Relaxed surfaces of SnGe3Se8O24 (P21/c)

Miller indices refer to the conventional cell with roughly a = 15.7 Å, b = 7.8 Å, c = 7.8 Å, beta = 90.0°. A slab's termination, or an adsorbate's site, needn't be the most stable one. Unless it was free, the lattice is the bulk crystal's, which may come from another functional.

A (100) slab (6 Ge, 48 O, 16 Se and 2 Sn atoms), relaxed in r2SCAN+rVV10 with the first 32 atoms held:
72
Lattice="7.8244 0 0 0 7.8391 0 0 0 30.1424" pbc="T T F"
Se 2.688 1.249 11.713
Se 1.224 5.169 11.713
O 1.997 0.148 12.817
O 3.82 1.939 12.784
O 1.915 4.067 12.817
O 0.092 5.859 12.784
Sn 0 0.016 13.166
Sn 3.912 3.936 13.166
O 7.733 2.013 13.548
O 5.909 3.804 13.515
O 4.004 5.932 13.548
O 5.827 7.724 13.515
Se 6.6 2.703 14.619
Se 5.137 6.622 14.619
O 3.617 3.616 15.175
O 0.296 7.535 15.175
O 7.673 3.807 15.373
O 4.064 7.727 15.373
Se 2.545 2.559 15.966
Se 1.367 6.479 15.966
O 3.67 1.882 17.071
O 1.868 3.692 17.063
O 0.242 5.802 17.071
O 2.045 7.611 17.063
Ge 3.907 0.023 17.243
Ge 0.005 3.943 17.243
O 5.776 0.251 17.405
O 7.588 2.077 17.396
O 5.961 4.17 17.405
O 4.149 5.996 17.396
Se 6.501 1.345 18.506
Se 5.235 5.265 18.506
O 3.166 3.156 6.59
O 0.747 7.075 6.59
Se 2.373 2.162 7.555
Se 1.539 6.081 7.555
O 3.749 1.476 8.54
O 0.163 5.395 8.54
O 1.802 3.315 8.84
O 2.11 7.234 8.84
O 7.504 1.927 9.134
O 4.233 5.847 9.134
Ge 0.075 3.733 9.212
Ge 3.837 7.652 9.212
O 5.748 0.021 9.3
O 5.989 3.94 9.3
Se 6.39 1.264 10.274
Se 5.347 5.184 10.274
O 3.741 0.082 11.017
O 0.171 4.001 11.017
O 7.533 0.332 11.147
O 4.204 4.251 11.147
O 3.72 0.186 19.109
O 7.6 0.189 19.146
O 0.192 4.105 19.109
O 4.136 4.108 19.146
Se 2.531 1.204 19.848
Se 1.381 5.124 19.848
O 1.824 0.012 20.836
O 2.088 3.932 20.836
Ge 4.001 3.746 20.933
Ge 7.735 7.665 20.933
O 3.613 1.927 20.98
O 0.299 5.846 20.98
O 5.722 3.3 21.31
O 6.015 7.22 21.31
O 7.668 1.453 21.686
O 4.069 5.373 21.686
Se 6.264 2.153 22.62
Se 5.472 6.073 22.62
O 7.035 3.157 23.593
O 4.702 7.077 23.593

A (100) slab (6 Ge, 48 O, 16 Se and 2 Sn atoms), relaxed in r2SCAN+rVV10 with the first 34 atoms held:
72
Lattice="7.8244 0 0 0 7.8391 0 0 0 30.2474" pbc="T T F"
O 7.673 3.807 11.554
O 4.064 7.727 11.554
Se 2.545 2.559 12.147
Se 1.367 6.479 12.147
O 1.868 3.692 13.243
O 2.045 7.611 13.243
O 3.67 1.882 13.252
O 0.242 5.802 13.252
Ge 3.907 0.023 13.423
Ge 0.005 3.943 13.423
O 5.776 0.251 13.586
O 7.588 2.077 13.576
O 5.961 4.17 13.586
O 4.149 5.996 13.576
Se 6.501 1.345 14.687
Se 5.235 5.265 14.687
O 3.701 0.202 15.28
O 0.211 4.121 15.28
O 7.623 0.242 15.373
O 4.114 4.162 15.373
Se 2.591 1.334 15.942
Se 1.322 5.253 15.942
O 3.691 2.079 17.023
O 0.221 5.998 17.023
O 1.863 0.26 17.064
O 2.049 4.179 17.064
Ge 0 0.024 17.232
Ge 3.912 3.944 17.232
O 7.603 1.89 17.44
O 5.775 3.709 17.399
O 4.133 5.809 17.44
O 5.961 7.628 17.399
Se 6.503 2.634 18.521
Se 5.234 6.554 18.521
O 3.499 0.393 6.809
O 0.413 4.313 6.809
Se 2.642 1.522 7.552
Se 1.27 5.442 7.552
O 3.935 2.405 8.437
O 7.802 6.324 8.437
O 2.006 0.634 8.98
O 1.906 4.554 8.98
Sn 0.118 0.193 9.413
Sn 3.794 4.113 9.413
O 7.64 2.184 9.598
O 4.097 6.103 9.598
O 5.903 0.113 9.758
O 5.834 4.033 9.758
Se 6.526 2.821 10.731
Se 5.211 6.74 10.731
O 3.605 3.636 11.367
O 0.307 7.556 11.367
O 3.724 3.745 19.095
O 7.588 3.812 19.146
O 0.188 7.665 19.095
O 4.149 7.732 19.146
Se 2.526 2.75 19.847
Se 1.386 6.67 19.847
O 2.084 0.037 20.823
O 1.828 3.956 20.823
Ge 3.998 0.228 20.936
Ge 7.738 4.147 20.936
O 3.602 2.04 20.994
O 0.31 5.96 20.994
O 5.718 0.667 21.328
O 6.019 4.587 21.328
O 7.67 2.511 21.67
O 4.067 6.431 21.67
Se 6.274 1.818 22.625
Se 5.463 5.738 22.625
O 7.054 0.819 23.595
O 4.683 4.738 23.595
